Relaxed structures from a DFT study of Al substituting for Si at the coincidence interface of tetragonal MoSi2(110) with Ti-terminated TiN(111)

They can include metastable forms and reference structures, such as a clean host or a free molecule. Learned potentials proposed many of the starting structures, and made any amorphous part.

A slab (AlMo24N27Si47Ti36, net moment 5.3 μB), relaxed in r2SCAN with the first 30 atoms held:
135
Lattice="9.0347 0 0 4.4959 7.8367 0 0 0 33.79" pbc="T T F"
N 1.582 0.814 12.535
N 4.575 0.823 12.461
N 7.62 0.825 12.458
N 3.077 3.426 12.525
N 6.094 3.425 12.522
N 9.102 3.429 12.535
N 4.577 6.044 12.522
N 7.598 6.045 12.522
N 10.599 6.021 12.461
Ti 10.594 7.78 13.434
Ti 4.599 2.537 13.63
Ti 3.063 5.188 13.63
Ti 7.581 2.528 13.669
Ti 6.103 5.179 13.734
Ti 9.111 5.2 13.676
Ti 4.539 7.78 13.669
Ti 7.618 7.778 13.676
Ti 1.567 2.552 13.761
Si 3.794 1.313 15.881
Si 8.425 1.291 15.889
Si 6.064 2.585 15.906
Si 10.635 5.1 15.881
Si 3.833 6.436 15.906
Si 8.305 6.454 15.917
Mo 3.84 3.868 16.049
Mo 8.342 3.867 16.03
Mo 6.08 7.774 16.03
Mo 10.596 7.781 15.954
Si 1.594 2.567 16.229
Si 6.069 5.159 16.208
Ti 1.584 2.561 6.502
Ti 4.587 2.566 6.504
Ti 7.602 2.557 6.503
Ti 3.081 5.164 6.504
Ti 6.096 5.174 6.505
Ti 9.093 5.173 6.503
Ti 4.576 7.785 6.503
Ti 7.585 7.776 6.503
Ti 10.605 7.786 6.504
N 3.084 1.687 7.61
N 6.097 1.691 7.606
N 9.115 1.691 7.611
N 4.588 4.301 7.612
N 7.598 4.298 7.613
N 10.606 4.298 7.61
N 6.082 6.913 7.613
N 9.095 6.912 7.607
N 12.109 6.909 7.606
Ti 1.583 0.816 8.828
Ti 4.592 0.818 8.804
Ti 7.609 0.818 8.804
Ti 3.081 3.429 8.822
Ti 6.093 3.43 8.821
Ti 9.104 3.429 8.828
Ti 4.581 6.041 8.821
Ti 7.59 6.04 8.821
Ti 10.603 6.038 8.804
N 10.597 7.782 10.044
N 1.576 2.557 10.074
N 4.581 2.564 10.066
N 7.611 2.566 10.067
N 3.078 5.16 10.066
N 6.09 5.171 10.086
N 9.098 5.159 10.066
N 4.587 7.787 10.067
N 7.576 7.786 10.066
Ti 3.087 1.688 11.317
Ti 6.101 1.704 11.27
Ti 9.103 1.684 11.323
Ti 4.595 4.305 11.336
Ti 10.609 4.3 11.317
Ti 9.075 6.9 11.271
Ti 12.123 6.906 11.27
Ti 7.588 4.3 11.351
Ti 6.08 6.904 11.351
Si 2.711 0.594 18.236
Si 7.219 0.592 18.183
Mo 4.967 1.899 18.222
Si 7.223 3.209 18.238
Si 9.472 4.518 18.236
Mo 11.727 5.826 18.222
Si 4.952 7.131 18.238
Si 9.479 7.134 18.19
Mo 9.466 1.894 18.265
Si 2.726 3.223 18.307
Si 4.938 4.504 18.298
Mo 7.23 5.831 18.262
Si 3.852 1.249 20.509
Si 8.355 1.25 20.523
Si 1.56 2.548 20.525
Si 6.084 2.543 20.502
Mo 3.83 3.863 20.518
Mo 8.346 3.865 20.504
Si 6.101 5.178 20.527
Si 10.609 5.182 20.509
Si 3.807 6.474 20.502
Si 8.338 6.473 20.521
Mo 6.08 7.778 20.504
Mo 10.594 7.78 20.492
Mo 9.462 1.892 22.74
Si 2.692 0.603 22.79
Si 7.217 0.591 22.773
Mo 4.968 1.902 22.764
Si 2.715 3.216 22.788
Si 7.226 3.214 22.773
Si 4.955 4.514 22.784
Si 9.472 4.497 22.79
Mo 7.218 5.825 22.765
Mo 11.731 5.825 22.764
Si 4.957 7.131 22.773
Si 9.478 7.133 22.769
Mo 3.859 3.879 25.029
Mo 8.314 3.878 25.021
Mo 6.075 7.744 25.021
Mo 10.6 7.783 25.018
Si 3.861 1.266 25.054
Si 8.394 1.273 25.069
Si 6.082 2.546 25.058
Al 1.576 2.557 25.061
Si 6.106 5.181 25.062
Si 10.628 5.181 25.054
Si 3.809 6.471 25.058
Si 8.327 6.467 25.06
Mo 4.971 1.897 27.225
Mo 7.222 5.827 27.234
Mo 11.728 5.83 27.225
Si 2.663 0.603 27.264
Si 7.199 0.581 27.285
Mo 9.448 1.883 27.29
Si 2.736 3.229 27.298
Si 7.235 3.236 27.286
Si 4.932 4.5 27.296
Si 9.457 4.472 27.264
Si 4.98 7.127 27.286
Si 9.495 7.143 27.287

A slab (AlMo24N27Si47Ti36, net moment 4.2 μB), relaxed in r2SCAN with the first 30 atoms held:
135
Lattice="9.0347 0 0 4.4959 7.8367 0 0 0 33.79" pbc="T T F"
N 1.582 0.814 12.535
N 4.575 0.823 12.461
N 7.62 0.825 12.458
N 3.077 3.426 12.525
N 6.094 3.425 12.522
N 9.102 3.429 12.535
N 4.577 6.044 12.522
N 7.598 6.045 12.522
N 10.599 6.021 12.461
Ti 10.594 7.78 13.434
Ti 4.599 2.537 13.63
Ti 3.063 5.188 13.63
Ti 7.581 2.528 13.669
Ti 6.103 5.179 13.734
Ti 9.111 5.2 13.676
Ti 4.539 7.78 13.669
Ti 7.618 7.778 13.676
Ti 1.567 2.552 13.761
Si 3.794 1.313 15.881
Si 8.425 1.291 15.889
Si 6.064 2.585 15.906
Si 10.635 5.1 15.881
Si 3.833 6.436 15.906
Si 8.305 6.454 15.917
Mo 3.84 3.868 16.049
Mo 8.342 3.867 16.03
Mo 6.08 7.774 16.03
Mo 10.596 7.781 15.954
Si 1.594 2.567 16.229
Si 6.069 5.159 16.208
Al 4.585 6.044 4.444
Ti 1.579 2.558 6.497
Ti 4.592 2.577 6.481
Ti 7.602 2.563 6.5
Ti 3.102 5.181 6.516
Ti 6.072 5.182 6.515
Ti 9.098 5.17 6.499
Ti 4.581 7.76 6.515
Ti 7.572 7.774 6.48
Ti 10.613 7.776 6.482
N 3.089 1.686 7.595
N 6.094 1.687 7.591
N 9.113 1.697 7.607
N 4.587 4.292 7.627
N 7.604 4.297 7.609
N 10.602 4.293 7.606
N 6.092 6.915 7.628
N 9.094 6.917 7.592
N 12.103 6.916 7.622
Ti 1.584 0.82 8.829
Ti 4.592 0.818 8.788
Ti 7.608 0.823 8.806
Ti 3.078 3.426 8.823
Ti 6.097 3.427 8.822
Ti 9.105 3.429 8.822
Ti 4.582 6.041 8.841
Ti 7.594 6.038 8.822
Ti 10.599 6.036 8.805
N 10.598 7.782 10.038
N 1.577 2.556 10.075
N 4.58 2.564 10.06
N 7.61 2.565 10.068
N 3.074 5.157 10.068
N 6.094 5.17 10.088
N 9.097 5.16 10.066
N 4.587 7.792 10.07
N 7.576 7.786 10.06
Ti 3.088 1.687 11.314
Ti 6.099 1.703 11.268
Ti 9.104 1.683 11.322
Ti 4.595 4.305 11.336
Ti 7.588 4.301 11.349
Ti 10.609 4.3 11.316
Ti 9.075 6.903 11.269
Ti 12.122 6.907 11.27
Ti 6.08 6.905 11.351
Si 2.711 0.594 18.235
Si 7.219 0.593 18.184
Mo 4.968 1.899 18.221
Si 7.223 3.209 18.237
Si 9.473 4.518 18.236
Mo 11.727 5.826 18.221
Si 4.951 7.13 18.238
Si 9.48 7.135 18.191
Mo 9.466 1.894 18.265
Si 2.726 3.223 18.308
Si 4.938 4.504 18.298
Mo 7.23 5.832 18.262
Si 3.851 1.251 20.506
Si 8.356 1.251 20.524
Si 1.559 2.547 20.528
Si 6.085 2.545 20.502
Mo 3.829 3.865 20.515
Mo 8.348 3.864 20.503
Si 6.1 5.178 20.529
Si 10.613 5.183 20.509
Si 3.808 6.474 20.503
Si 8.338 6.474 20.521
Mo 6.078 7.781 20.501
Mo 10.596 7.78 20.494
Mo 4.969 1.908 22.748
Si 2.696 0.59 22.792
Si 7.222 0.594 22.782
Mo 9.476 1.91 22.76
Si 2.708 3.214 22.779
Si 7.231 3.216 22.775
Si 4.957 4.517 22.792
Si 9.468 4.513 22.781
Mo 7.218 5.816 22.76
Mo 11.736 5.825 22.77
Si 4.959 7.134 22.771
Si 9.478 7.134 22.768
Si 3.843 1.255 25.025
Si 6.09 2.556 25.032
Mo 3.831 3.856 25.002
Mo 8.351 3.865 25.013
Mo 6.104 7.797 24.967
Mo 10.59 7.786 25
Si 8.384 1.227 25.09
Si 1.554 2.547 25.064
Si 6.081 5.208 25.091
Si 10.63 5.186 25.064
Si 3.829 6.48 25.099
Si 8.323 6.464 25.063
Si 2.688 0.586 27.229
Mo 4.947 1.893 27.155
Mo 9.459 1.917 27.233
Mo 7.213 5.797 27.233
Mo 11.743 5.83 27.222
Si 7.17 0.615 27.299
Si 2.738 3.204 27.264
Si 7.194 3.196 27.264
Si 4.944 4.459 27.3
Si 9.465 4.51 27.25
Si 9.48 7.162 27.263
